Relaxed point defects in AgSbTeO6 (P-31c)

Each is one defect in a periodic cell, named by the atoms that it adds and removes. Nearby atoms may have rearranged, and its site needn't be the most stable one. Unless it was free, the lattice is the bulk crystal's, which may come from another functional.

One Te vacancy (Ag8O48Sb8Te7, charge -6), loosely relaxed in r2SCAN:
71
Lattice="0 0 10.4001 10.4996 0 0 5.2498 9.0929 0" pbc="T T T"
Ag 0.147 0.119 0.241
Ag 5.051 0.088 0.312
Ag 2.664 4.311 0.299
Ag 7.857 4.548 0.26
O 4.355 1.964 1.136
O 11.893 2.807 1.188
O 7.322 8.92 1.21
O 7.242 0.024 1.51
O 9.458 1.632 1.543
O 4.582 4.638 1.526
O 12.096 6.249 1.502
O 4.292 7.353 1.528
O 9.583 7.35 1.503
O 6.928 2.837 1.56
O 9.804 4.567 1.565
O 6.875 6.221 1.57
Te 7.876 1.554 2.604
Sb 5.057 2.911 2.589
Sb 10.696 2.919 2.611
Te 5.295 6.031 2.615
Te 10.447 6.039 2.586
Sb 13.123 7.567 2.602
Sb 7.869 7.811 2.603
O 8.822 2.84 3.644
O 5.941 4.557 3.634
O 8.868 6.221 3.633
O 8.512 0.022 3.694
O 6.295 1.63 3.664
O 11.169 4.647 3.67
O 3.642 6.234 3.693
O 6.156 7.339 3.704
O 11.454 7.357 3.675
O 3.862 2.793 4.016
O 8.404 8.913 4.006
O 11.392 1.976 4.066
Ag 0.218 0.087 4.877
Ag 5.093 0.12 4.946
Ag 2.576 4.285 4.905
Ag 7.886 4.547 4.944
O 9.531 1.735 6.716
O 6.858 2.861 6.716
O 4.611 4.515 6.72
O 9.84 4.51 6.715
O 6.925 6.267 6.716
O 12.177 6.269 6.715
O 9.483 7.387 6.721
O 14.735 7.415 6.719
O 7.193 9.051 6.747
O 12.466 9.054 6.72
O 4.317 1.698 6.751
O 12.123 2.891 6.751
Sb 2.627 1.514 7.803
Sb 7.876 1.514 7.8
Te 5.252 3.031 7.803
Te 10.496 3.033 7.799
Sb 5.248 6.063 7.798
Sb 10.505 6.062 7.802
Te 7.876 7.573 7.802
Te 13.126 7.576 7.799
O 6.219 1.733 8.884
O 11.433 1.698 8.851
O 3.629 2.891 8.854
O 8.891 2.861 8.887
O 5.91 4.509 8.886
O 11.141 4.515 8.882
O 8.829 6.268 8.885
O 14.075 6.268 8.88
O 6.269 7.385 8.883
O 11.52 7.411 8.883
O 8.559 9.05 8.859
O 13.784 9.053 8.882

One Te vacancy (Ag8O48Sb8Te7, charge -4, atomic moments summing to 1.8 μB), loosely relaxed in r2SCAN:
71
Lattice="0 0 10.4001 10.4996 0 0 5.2498 9.0929 0" pbc="T T T"
Ag 5.197 0.113 0.204
Ag 2.566 4.445 0.196
Ag 7.867 4.541 0.223
Ag 5.351 9.062 0.171
O 4.316 1.722 1.322
O 12.098 2.89 1.327
O 7.136 9.029 1.38
O 7.251 0.032 1.508
O 9.459 1.66 1.501
O 6.89 2.824 1.546
O 9.844 4.547 1.537
O 4.595 4.606 1.51
O 12.083 6.259 1.504
O 4.288 7.327 1.519
O 9.56 7.344 1.492
O 6.883 6.24 1.554
Te 7.874 1.566 2.598
Sb 5.045 2.9 2.6
Sb 10.702 2.906 2.597
Te 5.302 6.021 2.612
Te 10.444 6.027 2.592
Sb 13.124 7.569 2.601
Sb 7.871 7.8 2.606
O 8.854 2.829 3.648
O 8.501 0.034 3.689
O 6.29 1.656 3.695
O 5.901 4.539 3.663
O 11.151 4.612 3.69
O 8.865 6.241 3.654
O 3.659 6.251 3.697
O 6.183 7.336 3.717
O 11.461 7.331 3.685
O 8.605 9.025 3.841
O 11.432 1.74 3.88
O 3.649 2.876 3.868
Ag 10.564 0.12 4.993
Ag 2.678 4.431 4.995
Ag 7.878 4.539 4.979
Ag 10.404 9.063 5.034
O 4.311 1.713 6.736
O 9.54 1.73 6.715
O 6.857 2.868 6.719
O 12.116 2.884 6.734
O 4.598 4.519 6.72
O 9.844 4.516 6.719
O 6.922 6.276 6.722
O 12.178 6.276 6.72
O 9.487 7.405 6.719
O 14.727 7.413 6.72
O 7.207 9.056 6.73
O 12.458 9.052 6.721
Sb 2.626 1.52 7.801
Sb 7.875 1.521 7.799
Te 5.249 3.035 7.802
Te 10.502 3.035 7.799
Sb 5.248 6.066 7.8
Sb 10.502 6.067 7.802
Te 7.875 7.583 7.801
Te 13.124 7.578 7.801
O 6.211 1.73 8.885
O 11.44 1.713 8.865
O 3.636 2.883 8.868
O 8.893 2.867 8.88
O 5.907 4.515 8.884
O 11.152 4.519 8.883
O 8.828 6.277 8.881
O 14.071 6.276 8.883
O 6.262 7.405 8.884
O 11.521 7.416 8.884
O 8.543 9.056 8.874
O 13.791 9.052 8.878

One Te vacancy (Ag8O48Sb8Te7, charge -2, atomic moments summing to 3.6 μB), loosely relaxed in r2SCAN:
71
Lattice="0 0 10.4001 10.4996 0 0 5.2498 9.0929 0" pbc="T T T"
Ag 5.259 0.126 0.159
Ag 12.993 4.417 0.215
Ag 7.867 4.529 0.2
Ag 5.334 9.001 0.166
O 4.334 1.59 1.405
O 12.123 2.869 1.391
O 7.1 9.056 1.375
O 7.238 0.004 1.512
O 9.455 1.643 1.495
O 6.881 2.788 1.54
O 9.83 4.53 1.548
O 4.575 4.565 1.508
O 12.073 6.219 1.515
O 6.874 6.25 1.525
O 4.28 7.302 1.508
O 9.552 7.345 1.501
Te 7.87 1.53 2.6
Sb 5.078 2.887 2.597
Sb 10.651 2.899 2.609
Te 5.299 6.002 2.597
Te 10.433 6.013 2.604
Sb 13.119 7.539 2.601
Sb 7.864 7.778 2.593
O 8.508 0.004 3.683
O 6.286 1.633 3.706
O 8.849 2.795 3.662
O 5.903 4.524 3.653
O 11.145 4.578 3.701
O 3.661 6.218 3.691
O 8.859 6.266 3.678
O 6.179 7.347 3.689
O 11.453 7.314 3.69
O 11.403 1.61 3.803
O 3.623 2.841 3.829
O 8.63 9.063 3.805
Ag 10.497 0.126 5.04
Ag 2.743 4.409 4.972
Ag 7.876 4.535 5.001
Ag 10.39 9.009 5.029
O 4.311 1.745 6.731
O 9.552 1.761 6.718
O 6.861 2.892 6.721
O 12.119 2.9 6.727
O 4.599 4.538 6.711
O 9.862 4.541 6.727
O 6.927 6.309 6.722
O 12.184 6.307 6.724
O 9.494 7.437 6.718
O 14.737 7.449 6.712
O 7.217 9.082 6.726
O 12.468 9.084 6.725
Sb 2.633 1.544 7.802
Sb 7.884 1.552 7.802
Te 5.253 3.06 7.8
Te 10.513 3.064 7.804
Sb 5.252 6.092 7.794
Sb 10.511 6.095 7.809
Te 7.881 7.609 7.801
Te 13.134 7.609 7.802
O 6.215 1.76 8.887
O 11.454 1.75 8.875
O 3.646 2.898 8.878
O 8.905 2.893 8.882
O 5.904 4.539 8.876
O 11.168 4.542 8.894
O 8.836 6.31 8.88
O 14.079 6.305 8.881
O 6.268 7.435 8.883
O 11.527 7.451 8.891
O 8.545 9.081 8.877
O 13.801 9.084 8.882

One Te vacancy (Ag8O48Sb8Te7, charge -5, atomic moments summing to 0.9 μB), loosely relaxed in r2SCAN:
71
Lattice="0 0 10.4001 10.4996 0 0 5.2498 9.0929 0" pbc="T T T"
Ag 0.093 0.003 0.171
Ag 5.167 0.089 0.223
Ag 2.607 4.441 0.205
Ag 7.866 4.549 0.231
O 4.355 1.784 1.272
O 12.031 2.91 1.271
O 7.151 8.989 1.34
O 7.256 0.038 1.507
O 9.453 1.664 1.509
O 4.602 4.624 1.513
O 9.822 4.566 1.543
O 12.085 6.27 1.5
O 4.287 7.338 1.521
O 9.561 7.342 1.485
O 6.91 2.842 1.551
O 6.88 6.232 1.562
Te 7.877 1.576 2.602
Sb 5.044 2.905 2.6
Sb 10.713 2.915 2.593
Te 5.305 6.029 2.616
Te 10.439 6.036 2.588
Sb 13.124 7.576 2.601
Sb 7.87 7.821 2.607
O 8.84 2.844 3.647
O 8.868 6.235 3.647
O 8.499 0.036 3.693
O 6.299 1.66 3.694
O 5.916 4.555 3.661
O 11.151 4.636 3.684
O 3.654 6.258 3.698
O 6.18 7.331 3.725
O 11.461 7.346 3.681
O 11.404 1.82 3.941
O 3.706 2.894 3.91
O 8.588 8.982 3.886
Ag 5.161 -0.001 5.034
Ag 0.104 0.108 4.963
Ag 2.642 4.425 4.99
Ag 7.878 4.547 4.966
O 4.316 1.697 6.745
O 9.537 1.719 6.717
O 6.86 2.862 6.717
O 12.116 2.882 6.746
O 4.597 4.51 6.722
O 9.835 4.505 6.716
O 6.927 6.258 6.718
O 12.18 6.263 6.724
O 9.486 7.392 6.723
O 14.728 7.405 6.723
O 7.198 9.042 6.738
O 12.456 9.043 6.724
Sb 2.625 1.509 7.802
Sb 7.875 1.514 7.8
Te 5.253 3.026 7.801
Te 10.494 3.028 7.799
Sb 5.253 6.055 7.798
Sb 10.496 6.053 7.803
Te 7.873 7.569 7.801
Te 13.126 7.572 7.8
O 6.212 1.717 8.883
O 11.431 1.696 8.855
O 3.636 2.878 8.86
O 8.887 2.862 8.883
O 5.913 4.505 8.883
O 11.15 4.51 8.881
O 8.822 6.26 8.884
O 14.07 6.262 8.878
O 6.261 7.391 8.881
O 11.521 7.406 8.877
O 8.55 9.041 8.866
O 13.794 9.043 8.877

One Te vacancy (Ag8O48Sb8Te7, charge -3, atomic moments summing to 2.7 μB), loosely relaxed in r2SCAN:
71
Lattice="0 0 10.4001 10.4996 0 0 5.2498 9.0929 0" pbc="T T T"
Ag 5.199 0.126 0.204
Ag 13.035 4.448 0.198
Ag 7.872 4.542 0.209
Ag 5.373 9.052 0.185
O 4.321 1.692 1.369
O 12.12 2.913 1.368
O 7.132 9.039 1.408
O 7.246 0.034 1.51
O 9.464 1.661 1.502
O 6.896 2.823 1.541
O 9.85 4.547 1.536
O 4.588 4.605 1.503
O 6.879 6.238 1.548
O 12.086 6.253 1.507
O 4.288 7.332 1.517
O 9.561 7.345 1.493
Te 7.875 1.561 2.599
Sb 5.075 2.919 2.594
Sb 10.674 2.923 2.603
Te 5.297 6.024 2.606
Te 10.448 6.028 2.595
Sb 13.124 7.571 2.601
Sb 7.871 7.772 2.605
O 8.507 0.035 3.688
O 6.287 1.66 3.697
O 8.85 2.828 3.653
O 5.898 4.542 3.661
O 11.16 4.609 3.693
O 3.657 6.247 3.692
O 8.867 6.235 3.656
O 6.181 7.338 3.713
O 11.458 7.336 3.684
O 11.434 1.715 3.837
O 3.626 2.904 3.821
O 8.607 9.024 3.819
Ag 10.566 0.135 4.988
Ag 2.708 4.433 4.998
Ag 7.873 4.539 4.995
Ag 10.383 9.052 5.018
O 4.306 1.719 6.732
O 9.543 1.731 6.715
O 6.854 2.862 6.721
O 12.113 2.877 6.732
O 4.596 4.514 6.717
O 9.849 4.512 6.722
O 6.921 6.28 6.724
O 12.177 6.274 6.721
O 9.484 7.407 6.718
O 14.726 7.412 6.718
O 7.21 9.057 6.73
O 12.456 9.053 6.722
Sb 2.625 1.52 7.802
Sb 7.875 1.518 7.8
Te 5.249 3.033 7.802
Te 10.501 3.034 7.8
Sb 5.248 6.067 7.801
Sb 10.5 6.066 7.803
Te 7.874 7.581 7.802
Te 13.124 7.58 7.801
O 6.208 1.731 8.886
O 11.443 1.72 8.871
O 3.639 2.876 8.872
O 8.895 2.862 8.879
O 5.901 4.512 8.88
O 11.153 4.514 8.887
O 8.828 6.28 8.881
O 14.07 6.274 8.884
O 6.264 7.408 8.886
O 11.521 7.415 8.885
O 8.538 9.056 8.876
O 13.792 9.053 8.879

One Te vacancy (Ag8O48Sb8Te7, charge -1, atomic moments summing to 4.5 μB), loosely relaxed in r2SCAN:
71
Lattice="0 0 10.4001 10.4996 0 0 5.2498 9.0929 0" pbc="T T T"
Ag 5.276 0.136 0.157
Ag 12.971 4.443 0.201
Ag 7.868 4.534 0.185
Ag 5.357 8.986 0.159
O 4.313 1.574 1.403
O 1.662 2.871 1.387
O 7.102 9.069 1.391
O 7.23 0.009 1.518
O 9.468 1.633 1.506
O 6.866 2.783 1.536
O 9.851 4.514 1.536
O 4.556 4.559 1.517
O 6.872 6.246 1.528
O 12.078 6.215 1.511
O 4.281 7.306 1.514
O 9.553 7.341 1.498
Te 7.864 1.533 2.603
Sb 5.071 2.895 2.605
Sb 10.652 2.898 2.603
Te 5.295 6.004 2.601
Te 10.438 6.006 2.599
Sb 13.117 7.541 2.601
Sb 7.866 7.763 2.596
O 8.504 0.009 3.687
O 6.268 1.635 3.704
O 8.861 2.788 3.667
O 5.883 4.517 3.663
O 11.171 4.561 3.685
O 3.657 6.218 3.692
O 8.863 6.247 3.671
O 11.451 7.309 3.685
O 6.178 7.351 3.694
O 11.407 1.594 3.832
O 3.57 2.869 3.827
O 8.641 9.067 3.796
Ag 10.456 0.135 5.034
Ag 2.764 4.446 5.006
Ag 7.875 4.535 5.017
Ag 10.379 8.989 5.038
O 4.311 1.751 6.73
O 9.555 1.757 6.71
O 6.86 2.889 6.724
O 12.122 2.901 6.721
O 4.6 4.539 6.711
O 9.865 4.541 6.723
O 6.929 6.312 6.72
O 12.187 6.305 6.721
O 9.495 7.439 6.714
O 14.742 7.455 6.707
O 7.219 9.085 6.723
O 12.468 9.084 6.721
Sb 2.633 1.546 7.801
Sb 7.886 1.551 7.801
Te 5.255 3.061 7.804
Te 10.513 3.062 7.798
Sb 5.256 6.095 7.792
Sb 10.51 6.095 7.806
Te 7.882 7.612 7.8
Te 13.136 7.611 7.799
O 6.215 1.757 8.891
O 11.455 1.754 8.874
O 3.647 2.897 8.883
O 8.909 2.89 8.877
O 5.904 4.541 8.877
O 11.168 4.541 8.891
O 8.837 6.313 8.877
O 14.08 6.303 8.876
O 6.271 7.437 8.885
O 11.528 7.454 8.888
O 8.547 9.084 8.878
O 13.803 9.083 8.882

One Sb vacancy (Ag8O48Sb7Te8, charge -5), loosely relaxed in r2SCAN:
71
Lattice="0 0 10.4001 10.4996 0 0 5.2498 9.0929 0" pbc="T T T"
Ag 10.5 0.125 0.214
Ag 13.001 4.435 0.23
Ag 7.975 4.499 0.199
Ag 10.489 9.084 0.235
O 9.353 1.633 1.328
O 1.753 2.705 1.352
O 9.842 4.699 1.355
O 7.187 0.038 1.538
O 6.877 2.833 1.502
O 4.621 4.571 1.509
O 6.84 6.245 1.516
O 12.138 6.241 1.489
O 4.282 7.322 1.503
O 7.212 9.067 1.518
O 4.221 1.643 1.554
O 9.567 7.369 1.558
Te 2.453 1.594 2.612
Te 8.04 1.597 2.586
Sb 5.244 2.955 2.601
Te 10.499 5.854 2.598
Te 5.246 6.047 2.6
Sb 7.926 7.592 2.612
Sb 13.068 7.593 2.586
O 6.268 1.642 3.644
O 11.427 7.367 3.642
O 3.305 0.038 3.66
O 3.611 2.831 3.699
O 5.869 4.571 3.692
O 3.653 6.246 3.685
O 8.857 6.24 3.708
O 6.214 7.319 3.697
O 13.783 9.07 3.678
O 8.734 2.711 3.846
O 11.151 4.695 3.84
O 1.136 1.626 3.867
Ag 10.501 0.118 4.987
Ag 7.992 4.444 4.975
Ag 13.016 4.5 4.999
Ag 10.509 9.082 4.964
O 4.303 1.737 6.72
O 9.556 1.73 6.733
O 6.854 2.881 6.719
O 12.122 2.89 6.737
O 4.59 4.525 6.723
O 9.836 4.529 6.734
O 6.928 6.288 6.724
O 12.181 6.295 6.719
O 9.489 7.431 6.718
O 14.737 7.427 6.719
O 7.222 9.065 6.723
O 12.466 9.072 6.715
Sb 2.632 1.53 7.801
Sb 7.877 1.529 7.798
Te 5.253 3.044 7.8
Te 10.504 3.047 7.799
Sb 5.253 6.077 7.799
Sb 10.503 6.083 7.799
Te 7.882 7.595 7.8
Te 13.126 7.597 7.798
O 6.205 1.737 8.879
O 11.452 1.73 8.865
O 3.653 2.881 8.883
O 8.886 2.891 8.861
O 5.919 4.525 8.876
O 11.174 4.53 8.864
O 8.826 6.294 8.879
O 14.08 6.29 8.873
O 6.27 7.426 8.878
O 11.519 7.431 8.879
O 8.542 9.071 8.884
O 13.788 9.065 8.876

One Sb vacancy (Ag8O48Sb7Te8, charge -4, atomic moments summing to 0.9 μB), loosely relaxed in r2SCAN:
71
Lattice="0 0 10.4001 10.4996 0 0 5.2498 9.0929 0" pbc="T T T"
Ag 10.477 0.115 0.199
Ag 13.01 4.402 0.228
Ag 7.989 4.525 0.188
Ag 10.486 9.077 0.228
O 9.405 1.624 1.369
O 1.724 2.734 1.399
O 9.813 4.649 1.396
O 7.205 0.043 1.531
O 6.892 2.827 1.501
O 4.618 4.56 1.513
O 6.843 6.238 1.516
O 12.128 6.226 1.488
O 4.278 7.316 1.503
O 7.206 9.072 1.521
O 4.204 1.645 1.554
O 9.566 7.345 1.551
Te 2.457 1.582 2.618
Te 8.034 1.587 2.584
Sb 5.246 2.951 2.602
Te 10.496 5.854 2.596
Te 5.246 6.041 2.6
Sb 7.923 7.582 2.612
Sb 13.069 7.585 2.584
O 11.424 7.345 3.642
O 3.288 0.038 3.667
O 6.289 1.646 3.651
O 3.599 2.825 3.701
O 5.871 4.561 3.689
O 3.648 6.241 3.682
O 8.864 6.223 3.708
O 6.215 7.314 3.695
O 13.788 9.075 3.676
O 1.087 1.614 3.832
O 8.767 2.743 3.8
O 11.176 4.646 3.794
Ag 10.521 0.105 5.005
Ag 7.981 4.41 4.976
Ag 12.999 4.524 5.006
Ag 10.51 9.076 4.971
O 9.556 1.745 6.727
O 4.3 1.751 6.723
O 6.856 2.889 6.714
O 12.119 2.897 6.731
O 4.59 4.535 6.719
O 9.843 4.535 6.725
O 6.925 6.298 6.72
O 12.181 6.301 6.715
O 9.485 7.433 6.719
O 14.74 7.433 6.713
O 7.223 9.075 6.725
O 12.475 9.078 6.715
Sb 2.629 1.541 7.803
Sb 7.879 1.541 7.797
Te 5.254 3.059 7.8
Te 10.504 3.057 7.799
Sb 5.254 6.086 7.799
Sb 10.505 6.088 7.798
Te 7.877 7.6 7.801
Te 13.133 7.6 7.796
O 11.452 1.745 8.873
O 6.209 1.751 8.877
O 3.652 2.889 8.887
O 8.89 2.897 8.868
O 5.92 4.536 8.881
O 11.167 4.536 8.872
O 8.83 6.301 8.881
O 14.084 6.299 8.877
O 6.269 7.432 8.884
O 11.525 7.433 8.877
O 8.534 9.078 8.884
O 13.788 9.074 8.875

One interstitial O atom (Ag8O49Sb8Te8, charge -2), loosely relaxed in r2SCAN:
73
Lattice="0 0 10.4001 10.4996 0 0 5.2498 9.0929 0" pbc="T T T"
Ag 2.669 4.484 0.067
Ag 7.928 4.558 0.063
Ag 10.369 9.087 0.053
Ag 0.231 0.014 0.169
O 8.181 9.061 0.985
O 4.27 1.887 1.362
O 1.611 2.704 1.437
O 6.812 6.231 1.445
O 9.618 7.127 1.377
O 4.632 4.611 1.543
O 12.504 9.091 1.539
O 9.483 1.667 1.568
O 6.968 2.807 1.555
O 9.903 4.46 1.55
O 12.171 6.138 1.568
O 4.312 7.322 1.579
O 1.116 0.019 2.425
Te 2.609 1.365 2.424
Sb 7.859 7.637 2.396
Te 7.89 1.482 2.628
Sb 5.24 2.994 2.592
Te 10.495 6.004 2.593
Sb 13.141 7.528 2.63
Sb 10.549 2.971 2.694
Te 5.292 6.024 2.667
O 3.595 2.693 3.616
O 8.879 6.264 3.596
O 8.678 9.079 3.55
O 6.282 1.643 3.683
O 5.891 4.484 3.716
O 11.123 4.602 3.746
O 11.455 7.333 3.669
O 13.762 9.089 3.73
O 8.847 2.751 3.75
O 3.677 6.216 3.751
O 6.365 7.056 3.818
O 1.208 1.98 3.875
Ag 0.193 0 4.886
Ag 2.683 4.394 5.06
Ag 7.908 4.649 5.096
Ag 10.474 9.087 5.126
O 1.964 0.014 6.613
O 4.299 1.833 6.638
O 9.478 7.409 6.636
O 7.201 0.018 6.705
O 9.536 1.784 6.705
O 6.864 2.931 6.696
O 12.088 2.94 6.688
O 4.597 4.587 6.691
O 9.833 4.551 6.711
O 6.907 6.318 6.685
O 12.176 6.326 6.705
O 14.72 7.475 6.7
Sb 2.624 1.576 7.705
Te 7.878 7.634 7.714
Sb 7.867 1.569 7.783
Te 5.251 3.104 7.763
Te 10.49 3.075 7.786
Sb 5.24 6.139 7.782
Sb 10.503 6.109 7.777
Te 13.121 7.638 7.785
O 3.341 0.023 8.714
O 6.19 1.798 8.85
O 11.467 1.759 8.829
O 3.631 2.915 8.816
O 8.819 6.346 8.828
O 6.285 7.496 8.829
O 8.525 0.019 8.866
O 8.894 2.904 8.882
O 5.892 4.577 8.862
O 11.143 4.552 8.872
O 14.078 6.341 8.876
O 11.511 7.46 8.864

One interstitial O atom (Ag8O49Sb8Te8, charge -1, atomic moments summing to 0.9 μB), loosely relaxed in r2SCAN:
73
Lattice="0 0 10.4001 10.4996 0 0 5.2498 9.0929 0" pbc="T T T"
Ag 2.667 4.51 0.025
Ag 7.923 4.556 0.027
Ag 0.151 0.014 0.077
Ag 10.204 9.066 0.082
O 8.104 9.053 0.963
O 4.295 1.817 1.414
O 1.643 2.711 1.446
O 9.629 7.177 1.425
O 9.5 1.662 1.55
O 6.98 2.799 1.546
O 9.915 4.487 1.543
O 4.651 4.589 1.538
O 6.842 6.233 1.456
O 12.506 9.089 1.535
O 12.178 6.151 1.555
O 4.33 7.321 1.563
O 1.178 0.019 2.265
Te 2.638 1.418 2.475
Sb 7.894 7.587 2.457
Te 7.905 1.476 2.618
Sb 5.28 3.002 2.603
Te 5.298 6.024 2.649
Te 10.533 5.999 2.604
Sb 13.158 7.532 2.621
Sb 10.547 2.972 2.666
O 8.657 9.084 3.549
O 3.608 2.727 3.617
O 8.911 6.24 3.617
O 6.298 1.643 3.685
O 8.865 2.75 3.733
O 5.925 4.513 3.709
O 11.164 4.57 3.728
O 3.694 6.216 3.736
O 11.479 7.325 3.677
O 13.795 9.089 3.713
O 1.197 1.897 3.835
O 6.364 7.117 3.793
Ag 5.423 9.082 4.914
Ag 2.69 4.432 5.111
Ag 7.914 4.622 5.142
Ag 10.496 9.088 5.156
O 1.966 0.013 6.611
O 4.291 1.833 6.64
O 9.47 7.411 6.636
O 7.201 0.02 6.712
O 9.522 1.79 6.708
O 6.852 2.927 6.706
O 12.075 2.934 6.676
O 4.587 4.58 6.698
O 9.829 4.558 6.71
O 6.892 6.319 6.68
O 12.167 6.335 6.715
O 14.708 7.471 6.708
Sb 2.615 1.579 7.699
Te 7.868 7.63 7.709
Sb 7.858 1.572 7.794
Te 5.242 3.099 7.774
Te 10.48 3.078 7.786
Sb 5.228 6.136 7.786
Sb 10.496 6.114 7.782
Te 13.11 7.642 7.797
O 3.324 0.025 8.719
O 11.465 1.764 8.828
O 3.623 2.901 8.83
O 8.813 6.357 8.838
O 6.28 7.492 8.83
O 8.507 0.023 8.881
O 6.178 1.795 8.863
O 8.89 2.902 8.891
O 5.876 4.576 8.87
O 11.132 4.554 8.874
O 14.07 6.349 8.888
O 11.495 7.467 8.875

One interstitial Ag atom (Ag9O48Sb8Te8, charge +1), loosely relaxed in r2SCAN:
73
Lattice="0 0 10.4001 10.4996 0 0 5.2498 9.0929 0" pbc="T T T"
Ag 10.505 0.018 0.011
Ag 2.64 4.561 0.011
Ag 7.898 4.579 0.009
Ag 5.967 1.249 0.223
O 2.056 0.04 1.595
O 9.485 1.711 1.601
O 1.723 2.825 1.562
O 4.644 4.589 1.603
O 9.873 4.621 1.609
O 6.893 6.271 1.61
O 12.09 6.287 1.595
O 4.303 7.395 1.567
O 7.258 0.1 1.67
O 4.298 1.744 1.666
O 6.965 2.874 1.688
O 9.564 7.384 1.736
Sb 10.549 3.042 2.638
Te 5.262 6.096 2.649
Te 2.658 1.529 2.687
Te 10.534 6.059 2.749
Sb 13.144 7.594 2.69
Te 7.937 1.553 2.777
Sb 5.275 3.09 2.792
Sb 7.878 7.594 2.762
O 1.048 1.706 3.733
O 3.669 6.255 3.738
O 8.565 0.042 3.802
O 3.279 0.068 3.811
O 6.326 1.744 3.842
O 3.581 2.839 3.8
O 8.921 2.839 3.802
O 11.201 4.569 3.767
O 5.91 4.662 3.803
O 8.922 6.242 3.823
O 6.189 7.392 3.769
O 11.504 7.351 3.814
Ag 0.014 0.01 5.213
Ag 7.887 4.568 5.21
Ag 13.121 4.569 5.211
Ag 10.502 9.091 5.213
O 9.571 1.744 6.631
O 4.225 1.771 6.572
O 6.837 2.873 6.565
O 4.573 4.557 6.629
O 12.172 6.272 6.647
O 9.451 7.395 6.639
O 12.5 9.022 6.588
O 7.195 9.066 6.637
O 12.07 2.88 6.681
O 9.831 4.489 6.656
O 6.881 6.274 6.655
O 14.734 7.397 6.688
Sb 7.879 1.512 7.619
Te 5.217 3.049 7.629
Sb 2.597 1.538 7.72
Sb 10.49 6.042 7.689
Te 7.833 7.577 7.696
Te 13.125 7.578 7.735
Te 10.479 3.033 7.777
Sb 5.235 6.061 7.785
O 6.157 1.666 8.597
O 11.439 1.73 8.847
O 3.667 2.843 8.796
O 8.837 2.837 8.797
O 5.897 4.461 8.793
O 11.107 4.519 8.849
O 8.822 6.296 8.812
O 6.273 7.397 8.846
O 11.511 7.367 8.795
O 8.471 9.059 8.784
O 13.725 9.084 8.803
O 14.062 6.281 8.857
Ag 9.919 8.112 10.196

One interstitial Te atom (Ag8O48Sb8Te9, charge +4), loosely relaxed in r2SCAN:
73
Lattice="0 0 10.4001 10.4996 0 0 5.2498 9.0929 0" pbc="T T T"
Te 5.779 0.987 0.332
O 6.729 2.564 1.362
O 1.69 2.789 1.542
O 2.021 0.002 1.584
O 7.149 0.087 1.579
O 4.329 1.699 1.58
O 9.422 1.707 1.552
O 4.619 4.582 1.574
O 9.821 4.646 1.595
O 6.895 6.267 1.593
O 12.039 6.261 1.587
O 4.264 7.385 1.561
O 9.573 7.443 1.807
Sb 10.498 3.066 2.595
Te 5.269 6.095 2.621
Te 2.52 1.477 2.701
Sb 13.131 7.477 2.697
Te 7.938 1.531 2.753
Sb 5.204 3.123 2.776
Te 10.502 6.043 2.784
Sb 7.851 7.57 2.797
O 8.496 0.002 3.712
O 11.424 1.688 3.717
O 6.294 1.756 3.737
O 3.522 2.795 3.718
O 8.805 2.9 3.718
O 5.978 4.623 3.736
O 3.681 6.178 3.736
O 3.245 0.08 3.812
O 11.175 4.542 3.762
O 8.892 6.219 3.841
O 11.499 7.344 3.82
O 6.156 7.378 3.773
Ag 5.259 0.039 5.247
Ag 2.64 4.565 5.235
Ag 5.255 9.086 5.244
Ag 7.887 4.56 5.292
O 9.459 7.374 6.542
O 2.023 0.024 6.613
O 9.902 4.466 6.605
O 6.861 6.307 6.616
O 12.218 6.344 6.608
O 7.252 0.04 6.683
O 9.639 1.744 6.677
O 4.361 1.797 6.692
O 1.687 2.899 6.699
O 6.879 2.884 6.746
O 4.583 4.584 6.693
O 14.738 7.488 6.71
Sb 10.525 6.05 7.594
Te 7.863 7.591 7.621
Sb 7.992 1.555 7.732
Te 5.251 3.144 7.745
Sb 2.674 1.541 7.753
Te 10.578 3.056 7.776
Sb 5.239 6.142 7.795
Te 13.127 7.627 7.755
O 8.854 6.292 8.733
O 11.471 7.421 8.746
O 11.178 4.578 8.801
O 6.329 7.458 8.814
O 8.582 9.031 8.75
O 8.435 0.008 8.924
O 1.027 1.758 8.867
O 6.317 1.854 8.944
O 3.76 2.786 8.939
O 8.96 2.886 8.851
O 5.914 4.571 8.863
O 14.062 6.335 8.867
Ag 9.813 7.834 10.193
Ag 7.929 4.659 10.334
Ag 0.07 0.005 10.364
Ag 13.081 4.591 10.362
